Relaxed crystal structures

CaAlSi (Pnma), relaxed in r2SCAN:
{"group": "Pnma", "cell": {"a": 4.601, "b": 3.804, "c": 14.917}, "sites": [["Ca", "4c", 0.4833, 0.25, 0.8881], ["Al", "4c", 1.0066, 0.25, 0.2088], ["Si", "4c", 0.0439, 0.25, 0.0449]]}

CaAlSi (C2/m), relaxed in r2SCAN:
{"group": "C2/m", "cell": {"a": 15.433, "b": 4.56, "c": 7.593, "beta": 104.02}, "sites": [["Ca", "4i", 0.6076, 0, 0.6787], ["Ca", "4i", 0.6067, 0, 0.178], ["Al", "4i", 0.2107, 0, 0.9345], ["Al", "4i", 0.2113, 0, 0.5276], ["Si", "4i", 0.0448, 0, 0.8953], ["Si", "4i", 0.0476, 0, 0.4003]]}

CaAlSi (P21/c), relaxed in r2SCAN:
{"group": "P2_1/c", "cell": {"a": 6.015, "b": 6.027, "c": 7.883, "beta": 111.68}, "sites": [["Ca", "4e", 0.2563, 0.3729, 0.249], ["Al", "4e", 0.1686, 0.8709, 0.0871], ["Si", "4e", 0.662, 0.3774, 0.0817]]}

CaAlSi (C2/m), relaxed in r2SCAN:
{"group": "C2/m", "cell": {"a": 10.061, "b": 4.171, "c": 6.865, "beta": 100.84}, "sites": [["Ca", "4i", 0.6206, 0, 0.3015], ["Al", "4i", 0.8745, 0, 0.0591], ["Si", "4i", 0.3244, 0, 0.2429]]}

CaAlSi (C2/m), relaxed in PBEsol:
{"group": "C2/m", "cell": {"a": 10.011, "b": 4.168, "c": 6.737, "beta": 100.67}, "sites": [["Ca", "4i", 0.6196, 0, 0.2969], ["Al", "4i", 0.8755, 0, 0.0608], ["Si", "4i", 0.3244, 0, 0.2452]]}
